Relaxed point defects in LaNaTiO4 (P4/nmm)

Each is one defect in a periodic cell, named by the atoms that it adds and removes. Nearby atoms may have rearranged, and its site needn't be the most stable one. Unless it was free, the lattice is the bulk crystal's, which may come from another functional.

One O vacancy (La16Na16O63Ti16, charge +2), loosely relaxed in r2SCAN:
111
Lattice="7.5125 7.5125 0 -7.5125 7.5125 0 0 0 13.1201" pbc="T T T"
O -2.818 4.694 0.925
O 0.939 4.7 0.941
O 0.939 8.45 0.94
O -2.812 8.454 0.94
O 4.698 8.453 0.941
O -2.816 12.207 0.925
O 0.942 12.206 0.941
O 0.935 0.94 1.086
La -1.035 2.914 1.412
La 2.915 2.914 1.413
La -4.598 6.477 1.414
La 6.479 6.477 1.412
La -0.912 6.601 1.444
La 2.792 6.6 1.445
La -0.91 10.302 1.443
La 2.79 10.303 1.445
Ti 0.94 0.94 2.949
O -0.928 0.94 3.169
O -2.819 2.823 3.162
O 0.942 2.809 3.163
O -4.688 4.692 3.162
O -0.943 4.698 3.161
O 2.824 4.699 3.16
O -6.572 6.583 3.164
O -2.813 6.568 3.16
O 0.939 6.575 3.168
O 4.695 6.569 3.159
O -4.702 8.451 3.158
O -0.938 8.452 3.169
O 2.818 8.451 3.165
O -2.814 10.335 3.163
O 0.94 10.33 3.166
O -0.943 12.205 3.159
Ti -2.815 4.696 3.643
Ti 0.941 4.699 3.631
Ti 4.697 4.696 3.642
Ti -2.814 8.452 3.632
Ti 0.941 8.453 3.647
Ti 4.693 8.451 3.632
Ti 0.94 12.205 3.631
O -2.815 4.696 5.397
O 0.943 4.676 5.376
O 4.696 4.696 5.396
O -2.838 8.448 5.377
O 0.942 8.453 5.391
O 4.712 8.45 5.377
O 0.939 12.227 5.376
Na -1.12 2.998 5.476
Na 2.991 3.016 5.48
Na -4.506 6.394 5.482
Na -0.905 6.614 5.471
Na 2.789 6.608 5.472
Na -0.91 10.298 5.471
Na 2.792 10.302 5.471
Na -1.116 13.902 5.476
O -0.895 2.777 7.733
O 2.775 2.776 7.734
Na -2.821 4.683 7.697
Na 0.942 4.712 7.653
Na 4.694 4.694 7.696
O -4.734 6.615 7.734
O -0.941 6.571 7.735
O 2.819 6.574 7.736
O 6.614 6.613 7.732
Na 0.934 8.446 7.661
Na -2.806 8.459 7.652
Na 4.695 8.457 7.652
O -0.938 10.332 7.735
O 2.816 10.328 7.735
Na 0.947 12.208 7.652
Na -6.573 8.449 7.985
Ti -0.94 2.82 9.484
Ti 2.82 2.82 9.485
Ti -4.691 6.572 9.485
Ti -0.935 6.578 9.479
Ti 2.813 6.579 9.48
Ti 6.571 6.571 9.483
Ti -0.933 10.326 9.479
Ti 2.812 10.324 9.479
O -0.917 0.939 9.98
O -2.813 2.816 9.954
O 0.94 2.798 9.983
O -4.696 4.699 9.955
O -0.937 4.692 9.956
O 2.816 4.692 9.956
O -6.573 6.594 9.981
O -2.82 6.575 9.958
O 0.939 6.574 9.966
O 4.7 6.576 9.957
O -4.714 8.452 9.982
O -0.938 8.452 9.964
O 2.817 8.452 9.966
O -2.82 10.328 9.955
O 0.94 10.33 9.967
O -0.937 12.212 9.955
La 0.94 0.939 11.639
La -2.816 4.695 11.633
La 4.697 4.696 11.634
La 0.94 4.707 11.673
La -2.802 8.452 11.673
La 0.938 8.452 11.665
La 4.684 8.453 11.672
La 0.939 12.196 11.672
O -0.935 2.813 12.199
O -4.701 6.58 12.2
O -0.941 6.569 12.196
O 2.821 6.572 12.196
O 6.578 6.578 12.199
O -4.7 10.323 12.2
O -0.942 10.334 12.195
O 2.822 10.332 12.196

One Na vacancy (La16Na15O64Ti16, charge -1), loosely relaxed in r2SCAN:
111
Lattice="7.5125 7.5125 0 -7.5125 7.5125 0 0 0 13.1201" pbc="T T T"
O 0.939 0.941 0.914
O -2.814 4.698 0.919
O 0.943 4.713 0.924
O 4.696 4.696 0.916
O -2.796 8.454 0.923
O 0.938 8.453 0.94
O 4.686 8.452 0.922
O 0.944 12.194 0.924
La -0.94 2.822 1.429
La -4.693 6.574 1.426
La -0.928 6.582 1.441
La 2.816 6.583 1.441
La -4.689 10.332 1.429
La -0.933 10.33 1.445
La 2.816 10.322 1.44
La -0.94 14.083 1.432
O 0.941 2.826 3.11
O -0.935 4.702 3.133
O 2.817 4.701 3.133
O -2.811 6.577 3.132
O 4.693 6.577 3.133
O -4.687 8.453 3.109
O 6.569 8.454 3.111
O -2.813 10.329 3.136
O 4.693 10.33 3.135
O -0.936 12.206 3.133
O 2.817 12.205 3.134
O 0.942 14.08 3.113
O 0.941 6.576 3.166
O -0.937 8.453 3.165
O 2.818 8.453 3.163
O 0.941 10.33 3.163
Ti 0.941 0.941 3.567
Ti -2.815 4.697 3.619
Ti 0.941 4.692 3.62
Ti 4.697 4.697 3.615
Ti -2.822 8.453 3.619
Ti 0.941 8.454 3.646
Ti 4.703 8.453 3.618
Ti 0.94 12.214 3.618
O 0.939 0.939 5.3
O -2.817 4.695 5.358
O 0.943 4.661 5.371
O 4.693 4.694 5.354
O -2.851 8.454 5.37
O 0.939 8.452 5.394
O 4.732 8.451 5.369
O 0.939 12.243 5.369
Na -0.827 2.712 5.535
Na 2.712 2.723 5.526
Na -0.968 6.554 5.479
Na 2.844 6.554 5.479
Na -4.805 6.682 5.536
Na -0.965 10.351 5.478
Na 2.846 10.352 5.481
Na -0.835 14.177 5.524
Na -2.821 4.692 7.619
Na 4.694 4.694 7.616
O -1.087 2.96 7.739
Na 0.941 4.668 7.655
O -4.551 6.428 7.739
Na 0.934 8.446 7.669
Na -2.85 8.458 7.653
Na 4.73 8.456 7.652
O -4.545 10.473 7.737
Na 0.936 12.244 7.652
O -1.088 13.931 7.738
O -0.934 6.573 7.755
O 2.814 6.572 7.755
O -0.938 10.329 7.755
O 2.819 10.326 7.756
Ti -0.938 2.818 9.461
Ti -4.693 6.574 9.461
Ti -0.943 6.569 9.504
Ti 2.824 6.57 9.504
Ti 6.574 6.573 9.459
Ti -4.693 10.33 9.46
Ti -0.942 10.335 9.504
Ti 2.824 10.335 9.505
O 0.941 2.843 9.938
O -4.668 8.453 9.937
O 6.55 8.451 9.936
O 0.94 14.06 9.936
O -2.817 2.82 10.005
O -4.691 4.694 10.005
O -0.938 4.698 10.005
O 2.821 4.698 10.002
O -2.813 6.572 10.006
O 0.941 6.574 9.976
O 4.695 6.571 10.004
O -0.936 8.453 9.975
O 2.819 8.452 9.977
O -2.813 10.333 10.003
O 0.941 10.331 9.977
O -0.939 12.206 10.005
La -6.57 8.451 11.634
La -2.808 4.695 11.669
La 0.941 4.69 11.672
La -2.823 8.456 11.669
La 0.942 8.452 11.682
La 4.704 8.453 11.669
La -2.813 12.207 11.667
La 0.939 12.217 11.672
O -0.918 2.8 12.194
O 2.801 2.803 12.194
O -4.708 6.591 12.192
O -0.927 6.588 12.199
O 2.809 6.583 12.197
O 6.59 6.592 12.197
O -0.927 10.319 12.199
O 2.808 10.321 12.198

One La vacancy (La15Na16O64Ti16, charge -3), relaxed in r2SCAN:
111
Lattice="7.5125 7.5125 0 -7.5125 7.5125 0 0 0 13.1201" pbc="T T T"
O 0.953 4.579 0.923
O -2.908 8.446 0.921
O 4.815 8.444 0.922
O 0.929 8.46 0.918
O 0.953 12.311 0.924
O -2.827 4.705 1.025
O 4.686 4.697 1.026
O 0.932 0.942 1.347
La -0.9 2.78 1.436
La -0.967 6.547 1.403
La 2.851 6.538 1.405
La -4.731 6.608 1.436
La -4.726 10.295 1.437
La -0.969 10.357 1.403
La 2.852 10.364 1.403
La -0.897 14.121 1.437
O -0.929 4.7 3.145
O 0.942 6.577 3.056
O -0.934 8.451 3.068
O 2.818 8.451 3.052
O 0.942 10.326 3.061
O -0.928 12.203 3.146
O 2.812 4.699 3.163
O -2.812 6.581 3.159
O 4.696 6.581 3.157
O -2.811 10.321 3.155
O 4.694 10.321 3.151
O 2.812 12.203 3.162
O 0.941 2.852 3.316
O -4.659 8.451 3.303
O 6.542 8.451 3.319
O 0.942 14.051 3.316
Ti 0.943 8.451 3.535
Ti -2.813 4.694 3.598
Ti 0.94 4.727 3.647
Ti -6.57 8.451 3.631
Ti 4.666 8.452 3.648
Ti -2.813 12.208 3.598
Ti 0.94 12.176 3.649
Ti -2.785 8.452 3.65
O 0.948 8.449 5.294
Na -0.908 2.786 5.393
Na 2.79 2.791 5.396
O -2.809 4.69 5.352
O 0.936 4.852 5.397
Na -4.727 6.598 5.395
O -6.565 8.449 5.417
O -2.67 8.455 5.4
O 4.544 8.457 5.398
O 0.938 12.058 5.399
O -2.806 12.206 5.352
Na -0.901 14.117 5.393
Na -0.925 6.585 5.517
Na 2.809 6.586 5.515
Na -0.925 10.318 5.517
Na 2.814 10.323 5.514
O -1.015 2.896 7.645
O 2.895 2.912 7.645
O -4.612 6.481 7.645
O 6.495 6.499 7.645
Na 0.942 8.452 7.619
Na 0.935 0.935 7.724
Na -2.822 4.686 7.655
Na 0.943 4.722 7.697
Na 4.697 4.696 7.655
Na -2.788 8.452 7.701
Na 4.675 8.454 7.698
Na 0.943 12.182 7.699
O -0.879 6.64 7.788
O 2.765 6.627 7.787
O -0.874 10.264 7.789
O 2.761 10.277 7.787
Ti -0.927 2.807 9.397
Ti 2.807 2.809 9.396
Ti -4.703 6.581 9.396
Ti 6.584 6.583 9.397
Ti -0.936 6.576 9.548
Ti 2.818 6.575 9.546
Ti -0.935 10.327 9.549
Ti 2.817 10.328 9.547
O 0.94 2.878 9.734
O -4.627 8.451 9.712
O 6.506 8.451 9.725
O 0.941 14.024 9.726
O -2.813 2.827 9.939
O -4.69 4.697 9.946
O -0.944 4.694 9.937
O 2.823 4.693 9.946
O -2.818 6.565 9.945
O 4.699 6.564 9.946
O -2.819 10.338 9.936
O -0.943 12.209 9.936
O 0.941 6.558 10.057
O -0.956 8.451 10.069
O 2.837 8.452 10.054
O 0.942 10.344 10.065
La 0.936 4.514 11.65
La -3.007 8.456 11.646
La 4.879 8.454 11.648
La 0.935 12.394 11.649
La -2.816 4.693 11.692
La 0.946 8.45 11.696
La -2.817 12.2 11.691
O -1.087 2.966 12.235
O -4.544 6.433 12.232
O -0.962 6.523 12.211
O 2.85 6.546 12.211
O -0.971 10.375 12.21
O 2.86 10.353 12.21
O -4.541 10.465 12.234
O -1.092 13.922 12.236

One La vacancy (La15Na16O64Ti16, charge -2, atomic moments summing to 0.9 μB), loosely relaxed in r2SCAN:
111
Lattice="7.5125 7.5125 0 -7.5125 7.5125 0 0 0 13.1201" pbc="T T T"
O 0.957 4.593 0.925
O -2.898 8.445 0.922
O 4.809 8.444 0.924
O 0.927 8.46 0.917
O 0.955 12.297 0.924
O -2.828 4.706 1.024
O 4.685 4.698 1.023
O 0.934 0.943 1.318
La -0.962 6.548 1.423
La 2.848 6.54 1.423
La -0.965 10.355 1.421
La 2.849 10.361 1.426
La -0.893 2.774 1.452
La -4.733 6.615 1.45
La -4.733 10.288 1.453
La -0.89 14.127 1.452
O -0.928 4.698 3.145
O 0.943 6.576 3.065
O -0.933 8.451 3.075
O 2.819 8.451 3.058
O 0.943 10.327 3.072
O -0.928 12.206 3.145
O 2.813 4.696 3.164
O -2.813 6.581 3.16
O 4.698 6.58 3.157
O -2.812 10.322 3.154
O 4.698 10.322 3.151
O 2.813 12.207 3.163
O 0.942 2.846 3.305
O -4.662 8.451 3.292
O 6.547 8.451 3.309
O 0.942 14.056 3.3
Ti 0.944 8.451 3.542
Ti -2.812 4.694 3.6
Ti 0.941 4.725 3.645
Ti -6.569 8.451 3.64
Ti -2.785 8.452 3.648
Ti 4.669 8.452 3.645
Ti -2.812 12.207 3.6
Ti 0.941 12.179 3.646
O 0.949 8.447 5.299
Na -0.918 2.797 5.399
O -2.809 4.689 5.354
O 0.935 4.844 5.393
Na -4.714 6.593 5.399
O -6.565 8.445 5.418
O -2.677 8.457 5.396
O 4.55 8.458 5.393
Na -4.712 10.307 5.399
O 0.937 12.071 5.395
O -2.806 12.204 5.354
Na -0.915 14.102 5.397
Na -0.924 6.585 5.514
Na 2.806 6.589 5.511
Na -0.923 10.318 5.514
Na 2.806 10.316 5.507
O 2.893 2.907 7.649
Na -2.823 4.684 7.637
Na 4.694 4.701 7.636
O -4.612 6.487 7.649
O 6.494 6.511 7.65
Na 0.943 8.454 7.604
Na 0.934 0.935 7.701
O -1.015 2.885 7.65
Na 0.937 4.735 7.665
Na -2.778 8.451 7.669
Na 4.654 8.45 7.663
Na 0.938 12.166 7.667
O -0.873 6.648 7.788
O 2.756 6.63 7.785
O -0.868 10.255 7.789
O 2.756 10.274 7.785
Ti -0.938 2.817 9.396
Ti 2.817 2.819 9.394
Ti -4.693 6.571 9.394
Ti 6.572 6.574 9.396
Ti -0.929 6.584 9.542
Ti 2.81 6.582 9.54
Ti -0.928 10.318 9.543
Ti 2.81 10.321 9.54
O 0.939 2.857 9.744
O -4.658 8.451 9.734
O 0.94 14.047 9.733
O 6.537 8.452 9.752
O -2.812 2.817 9.923
O -4.697 4.699 9.931
O -0.936 4.692 9.919
O 2.815 4.691 9.932
O -2.82 6.576 9.928
O 4.7 6.574 9.929
O -2.82 10.328 9.919
O -0.935 12.211 9.916
O 2.838 8.452 10.048
O 0.942 6.556 10.052
O -0.957 8.451 10.068
O 0.942 10.347 10.062
La 0.932 4.514 11.69
La -2.813 4.696 11.718
La 0.947 8.447 11.715
La -3.012 8.454 11.683
La 4.879 8.453 11.685
La -2.814 12.202 11.715
La 0.934 12.397 11.686
O -1.089 2.972 12.233
O -4.543 6.433 12.229
O -0.957 6.52 12.21
O 2.852 6.546 12.209
O -0.97 10.38 12.208
O 2.865 10.351 12.211
O -4.538 10.466 12.23
O -1.091 13.917 12.234

One interstitial Na atom (La16Na17O64Ti16, charge +1), loosely relaxed in r2SCAN:
113
Lattice="7.5125 7.5125 0 -7.5125 7.5125 0 0 0 13.1201" pbc="T T T"
O -2.842 4.731 0.942
O 0.967 4.658 0.942
O -2.84 8.449 0.931
O -6.548 8.455 0.93
O 0.919 8.456 0.922
O 4.714 8.45 0.919
O -2.842 12.176 0.941
O 0.961 12.237 0.945
La -0.906 2.799 1.429
La -0.965 6.589 1.428
La 2.817 6.566 1.432
La -0.97 10.313 1.43
La 2.815 10.338 1.431
La -0.908 14.105 1.427
La -4.698 6.592 1.459
La -4.695 10.309 1.465
O -2.805 2.809 3.102
O -0.939 4.696 3.097
O 0.927 6.582 3.105
O 4.708 6.581 3.105
O 2.817 8.453 3.133
O 0.927 10.322 3.107
O -0.939 12.208 3.099
O -0.924 0.938 3.155
O 0.94 2.813 3.195
O -4.696 4.696 3.192
O 2.818 4.694 3.193
O -6.573 6.578 3.193
O -2.819 6.578 3.192
O -4.695 8.451 3.24
O -0.953 8.451 3.155
O -2.818 10.325 3.194
Ti -2.797 4.674 3.591
Ti 0.919 4.716 3.592
Ti 4.715 4.716 3.593
Ti 0.935 8.451 3.601
Ti 4.7 8.452 3.599
Ti 0.919 12.188 3.594
Ti 0.936 0.939 3.696
Ti -2.813 8.452 3.697
O -2.785 4.618 5.349
O 0.904 4.773 5.349
Na 2.813 3.39 5.412
O 4.728 4.764 5.351
Na -4.692 6.003 5.412
O 0.97 8.448 5.354
O 4.668 8.455 5.352
O 0.908 12.136 5.351
O 0.854 0.936 5.456
Na -0.999 2.85 5.465
Na -0.881 6.539 5.466
Na 6.517 6.546 5.464
Na 2.82 6.681 5.463
O -2.735 8.452 5.457
Na 2.819 10.222 5.465
Na -0.879 10.362 5.465
Na -4.697 8.452 6.551
Na 0.38 0.943 7.71
O 2.813 2.894 7.657
Na -2.777 4.634 7.652
Na 0.898 4.76 7.653
Na 4.738 4.76 7.653
O -4.693 6.499 7.658
Na 1.045 8.448 7.655
Na -2.26 8.452 7.709
Na 4.591 8.453 7.654
Na 0.901 12.144 7.654
O -1.013 2.851 7.767
O -0.868 6.543 7.767
O 6.503 6.543 7.766
O 2.819 6.602 7.762
O 2.818 10.299 7.763
O -0.864 10.359 7.766
Ti 2.817 2.819 9.417
Ti -4.696 6.57 9.418
Ti -0.959 2.837 9.524
Ti -0.919 6.554 9.524
Ti 2.817 6.568 9.515
Ti 6.553 6.555 9.523
Ti -0.919 10.348 9.523
Ti 2.816 10.334 9.516
O -0.938 0.939 9.921
O 0.944 2.815 9.925
O -6.569 6.576 9.92
O -2.822 6.577 9.926
O -4.696 8.451 9.884
O -0.94 8.451 9.922
O -2.822 10.327 9.92
O -2.825 2.829 10.011
O -4.695 4.71 9.955
O -0.942 4.695 10.017
O 2.817 4.679 9.955
O 0.947 6.561 10.01
O 4.687 6.559 10.013
O 2.818 8.451 9.984
O 0.947 10.341 10.015
O -0.939 12.208 10.014
La -2.837 4.727 11.685
La 0.953 4.666 11.684
La -6.559 8.449 11.657
La 0.929 8.448 11.685
La 4.707 8.447 11.683
La -2.834 8.454 11.656
La -2.835 12.174 11.683
La 0.958 12.239 11.687
O -0.909 2.791 12.17
O 2.816 6.548 12.194
O -4.696 6.593 12.186
O -0.974 6.599 12.172
O -4.693 10.311 12.187
O -0.977 10.304 12.172
O 2.821 10.351 12.195
O -0.904 14.109 12.17

One interstitial La atom (La17Na16O64Ti16, charge +3), loosely relaxed in r2SCAN:
113
Lattice="7.5125 7.5125 0 -7.5125 7.5125 0 0 0 13.1201" pbc="T T T"
O -2.749 4.667 0.91
O 0.882 4.65 0.919
O 0.998 8.367 0.923
O 4.618 8.37 0.926
O -2.771 12.171 0.922
O 0.851 12.183 0.913
O -6.53 8.469 0.998
O -2.871 8.465 0.997
La -0.929 2.833 1.397
La -4.704 6.52 1.396
La -0.903 6.487 1.39
La 2.806 6.539 1.398
La -4.694 10.321 1.374
La -0.973 10.343 1.4
La 2.809 10.292 1.4
La -0.984 14.008 1.386
O 2.808 4.637 3.123
O -2.8 6.514 3.091
O -0.935 8.42 3.06
O 6.555 8.421 3.059
O 0.915 10.305 3.09
O 4.703 10.306 3.094
O 2.809 12.177 3.111
O 0.905 14.025 3.097
O 0.998 2.793 3.223
O -0.915 4.646 3.238
O 0.946 6.533 3.181
O 4.674 6.534 3.178
O -4.704 8.422 3.172
O 2.811 8.422 3.167
O -2.892 10.306 3.226
O -0.979 12.16 3.242
Ti -6.632 8.362 3.457
Ti -2.774 8.363 3.456
Ti -2.83 4.646 3.607
Ti 0.937 4.698 3.649
Ti 4.68 4.698 3.649
Ti 0.937 8.442 3.559
Ti 4.685 8.443 3.56
Ti 0.937 12.154 3.608
La -4.699 10.06 5.211
O -6.548 8.423 5.269
O -2.857 8.42 5.268
O 0.889 8.471 5.313
O 4.735 8.472 5.314
Na -1.101 2.703 5.41
O 1.156 4.553 5.438
O 4.455 4.563 5.438
O -2.876 4.652 5.358
Na -1.052 6.721 5.427
Na 6.676 6.714 5.426
Na 2.817 7.009 5.391
Na -0.786 10.215 5.411
O 0.985 12.158 5.358
Na -4.714 6.406 5.452
Na 2.814 10.364 5.476
Na 2.8 4.837 7.103
Na 0.184 4.657 7.522
Na -2.087 12.17 7.515
Na 0.937 8.495 7.613
Na 4.685 8.496 7.61
O -4.699 10.115 7.606
O -1.013 2.731 7.717
Na -2.983 4.66 7.659
O -4.703 6.555 7.737
O -1.01 6.593 7.72
O 2.812 6.907 7.71
Na -6.654 8.325 7.651
Na -2.746 8.326 7.651
O -0.886 10.247 7.715
Na 1.09 12.171 7.659
O -0.879 14.101 7.718
O 2.811 10.306 7.764
Ti -4.703 10.281 9.412
Ti -0.962 2.768 9.477
Ti -4.702 6.56 9.491
Ti -0.957 6.566 9.483
Ti 2.81 6.636 9.451
Ti -0.932 10.281 9.475
Ti 2.81 10.309 9.515
Ti -0.935 14.076 9.48
O 2.81 4.681 9.627
O 0.95 2.779 9.91
O -0.925 4.668 9.882
O 0.934 6.577 9.94
O 4.687 6.576 9.938
O -2.843 10.292 9.914
O -0.967 12.181 9.884
O 2.81 12.191 9.935
O -2.826 6.559 9.975
O -4.703 8.437 9.982
O -0.964 8.428 9.974
O 6.584 8.426 9.972
O 0.925 10.3 9.976
O 4.694 10.3 9.978
O 0.933 14.071 9.975
O 2.809 8.45 10.08
La 0.957 4.674 11.606
La 4.668 4.677 11.608
La -2.816 4.671 11.652
La -6.578 8.437 11.663
La -2.826 8.431 11.663
La 0.909 8.422 11.668
La 4.708 8.422 11.669
La 0.922 12.182 11.654
O 2.813 2.887 12.115
O 2.812 6.397 12.134
O -0.918 2.768 12.161
O -4.705 6.545 12.187
O -0.943 6.558 12.157
O 6.563 6.562 12.157
O -0.974 10.279 12.163
O 2.805 10.381 12.184

One interstitial La atom (La17Na16O64Ti16, charge +2, atomic moments summing to 0.9 μB), loosely relaxed in r2SCAN:
113
Lattice="7.5125 7.5125 0 -7.5125 7.5125 0 0 0 13.1201" pbc="T T T"
O 0.884 4.65 0.907
O -2.738 4.668 0.904
O 1.004 8.368 0.916
O 4.616 8.372 0.916
O -2.777 12.161 0.908
O 0.845 12.182 0.905
O -6.518 8.47 0.979
O -2.888 8.471 0.98
La -0.925 2.827 1.417
La 2.811 2.815 1.384
La -4.705 6.511 1.42
La -0.904 6.493 1.409
La 2.811 6.543 1.415
La -0.97 10.341 1.417
La 2.811 10.292 1.415
La -0.99 14.004 1.408
O -0.932 8.42 3.04
O 6.552 8.418 3.039
O 2.809 4.634 3.117
O -2.8 6.51 3.086
O 0.919 10.306 3.085
O 4.702 10.307 3.087
O 2.81 12.172 3.098
O 0.906 14.022 3.089
O 0.989 2.794 3.223
O -0.916 4.65 3.221
O 0.949 6.532 3.173
O 4.67 6.533 3.172
O -4.703 8.426 3.166
O 2.81 8.424 3.155
O -2.885 10.307 3.225
O -0.977 12.161 3.226
Ti -6.63 8.364 3.461
Ti -2.776 8.365 3.462
Ti -2.826 4.647 3.609
Ti 0.932 8.439 3.559
Ti 4.69 8.44 3.558
Ti 0.934 12.159 3.609
Ti 0.938 4.693 3.655
Ti 4.679 4.695 3.656
La -4.702 10.065 5.202
O -6.538 8.425 5.283
O -2.866 8.426 5.284
O 0.882 8.466 5.321
O 4.741 8.467 5.32
Na -1.1 2.7 5.405
O -2.87 4.652 5.37
Na -4.707 6.402 5.447
Na -1.062 6.726 5.417
Na 6.685 6.719 5.421
Na 2.815 7.003 5.361
Na -0.783 10.215 5.404
O 0.983 12.16 5.369
O 1.151 4.549 5.456
O 4.457 4.556 5.455
Na 2.813 10.361 5.463
Na 2.798 4.835 7.097
Na 0.163 4.66 7.511
Na -2.086 12.172 7.519
Na -6.65 8.328 7.646
Na -2.746 8.332 7.646
Na 0.936 8.494 7.604
Na 4.685 8.496 7.6
O -4.7 10.109 7.605
O -1.017 2.732 7.722
Na -2.982 4.661 7.656
O -4.701 6.556 7.743
O -1.016 6.597 7.724
O 2.811 6.907 7.709
O -0.881 10.25 7.721
Na 1.097 12.173 7.655
O -0.874 14.1 7.724
O 2.812 10.304 7.769
Ti -4.702 10.279 9.412
Ti -0.961 2.768 9.483
Ti -4.702 6.56 9.497
Ti -0.957 6.566 9.488
Ti 2.81 6.636 9.453
Ti -0.933 10.283 9.483
Ti 2.81 10.308 9.521
Ti -0.934 14.077 9.487
O 2.809 4.681 9.623
O 0.95 2.78 9.911
O -0.929 4.669 9.885
O 0.933 6.577 9.939
O 4.687 6.573 9.936
O -2.843 10.294 9.912
O -0.965 12.182 9.89
O 2.812 12.191 9.935
O -2.825 6.559 9.98
O -4.703 8.436 9.986
O -0.962 8.428 9.973
O 6.582 8.426 9.973
O 0.925 10.302 9.978
O 4.695 10.3 9.981
O 0.934 14.07 9.979
O 2.81 8.45 10.082
La 0.949 4.676 11.606
La 4.665 4.672 11.609
La -2.817 4.669 11.66
La -6.583 8.435 11.661
La -2.824 8.441 11.661
La 0.92 8.427 11.674
La 4.702 8.417 11.674
La 0.929 12.181 11.661
O 2.804 2.889 12.113
O 2.808 6.387 12.132
O -0.922 2.76 12.16
O -4.701 6.544 12.188
O -0.943 6.571 12.158
O 6.561 6.564 12.158
O -0.968 10.274 12.162
O 2.812 10.39 12.182

One interstitial Ti atom (La16Na16O64Ti17, charge +4), loosely relaxed in r2SCAN:
113
Lattice="7.5125 7.5125 0 -7.5125 7.5125 0 0 0 13.1201" pbc="T T T"
O -2.837 4.742 0.944
O 0.961 4.65 0.942
O 0.894 8.447 0.935
O 4.738 8.452 0.936
O -2.839 12.158 0.942
O 0.958 12.252 0.943
O 0.878 0.942 1.031
O -2.756 8.453 1.025
La -0.926 2.805 1.43
La 2.812 2.883 1.428
La -4.701 6.506 1.421
La -0.952 6.584 1.432
La 2.819 6.584 1.437
La 6.589 6.588 1.429
La -0.947 10.317 1.433
La 2.815 10.317 1.429
O -4.694 8.452 2.996
O -2.79 2.8 3.111
O -0.94 4.695 3.114
O 0.911 6.591 3.112
O 4.724 6.59 3.113
O 0.913 10.311 3.112
O -0.939 12.208 3.113
O 0.976 2.809 3.223
O 2.818 4.724 3.177
O -6.536 6.581 3.221
O -2.856 6.582 3.22
O 2.818 8.452 3.155
O -2.855 10.321 3.217
O 2.818 12.178 3.174
O -0.873 0.94 3.297
O -1.004 8.451 3.297
Ti -2.8 4.657 3.596
Ti 0.922 4.734 3.594
Ti 4.714 4.733 3.594
Ti -6.524 8.451 3.554
Ti -2.866 8.451 3.557
Ti 0.94 8.451 3.632
Ti 4.696 8.452 3.63
Ti 0.923 12.169 3.594
Na 2.82 3.468 5.33
Na -4.696 5.925 5.326
O -2.788 4.628 5.356
O 0.911 4.761 5.355
O 4.727 4.762 5.355
O 4.655 8.45 5.375
O 0.982 8.454 5.376
O 0.91 12.138 5.355
Na -1.067 2.915 5.456
Na -0.809 6.475 5.453
Na 6.449 6.474 5.456
Na 2.817 6.701 5.463
O -6.184 8.454 5.498
O -3.207 8.453 5.499
Na 2.82 10.203 5.465
Na -0.814 10.428 5.454
Ti -4.696 8.449 6.555
O -4.695 6.96 7.613
O -4.702 9.942 7.613
Na -2.72 4.564 7.664
Na 0.841 4.825 7.663
Na 4.795 4.823 7.663
O 2.821 6.613 7.741
Na 1.065 8.449 7.653
Na 4.571 8.453 7.652
O 2.814 10.287 7.741
Na 0.84 12.081 7.663
Na 0.296 0.937 7.792
O -1.005 2.843 7.763
O -0.874 6.545 7.76
O 6.505 6.546 7.762
Na -2.174 8.452 7.791
O -0.87 10.356 7.761
Ti -0.979 2.834 9.524
Ti -0.902 6.557 9.52
Ti 2.817 6.574 9.486
Ti 6.537 6.556 9.522
Ti -0.901 10.346 9.522
Ti 2.817 10.33 9.486
Ti -4.696 6.624 9.554
Ti -4.695 10.279 9.554
O 2.816 4.629 9.81
O -4.696 4.762 9.808
O 0.948 2.777 9.9
O -6.564 6.614 9.902
O -2.828 6.61 9.901
O -0.91 8.451 9.94
O 6.547 8.451 9.941
O -2.827 10.293 9.899
O -2.836 2.844 10.007
O -0.939 4.696 9.999
O 0.956 6.546 10.005
O 4.678 6.546 10.006
O 2.817 8.451 9.957
O 0.956 10.357 10.008
O -0.939 12.208 10
O -4.698 8.453 10.113
La 0.872 0.936 11.703
La -2.831 4.706 11.682
La 0.949 4.683 11.681
La 4.683 4.685 11.68
La -2.752 8.452 11.691
La 0.949 8.455 11.681
La 4.687 8.452 11.684
La 0.956 12.223 11.685
O 2.817 2.879 12.098
O -4.693 6.516 12.095
O -0.889 2.8 12.17
O 2.813 6.527 12.18
O -0.985 6.592 12.169
O -0.991 10.313 12.171
O 2.819 10.375 12.178
O -0.891 14.103 12.169
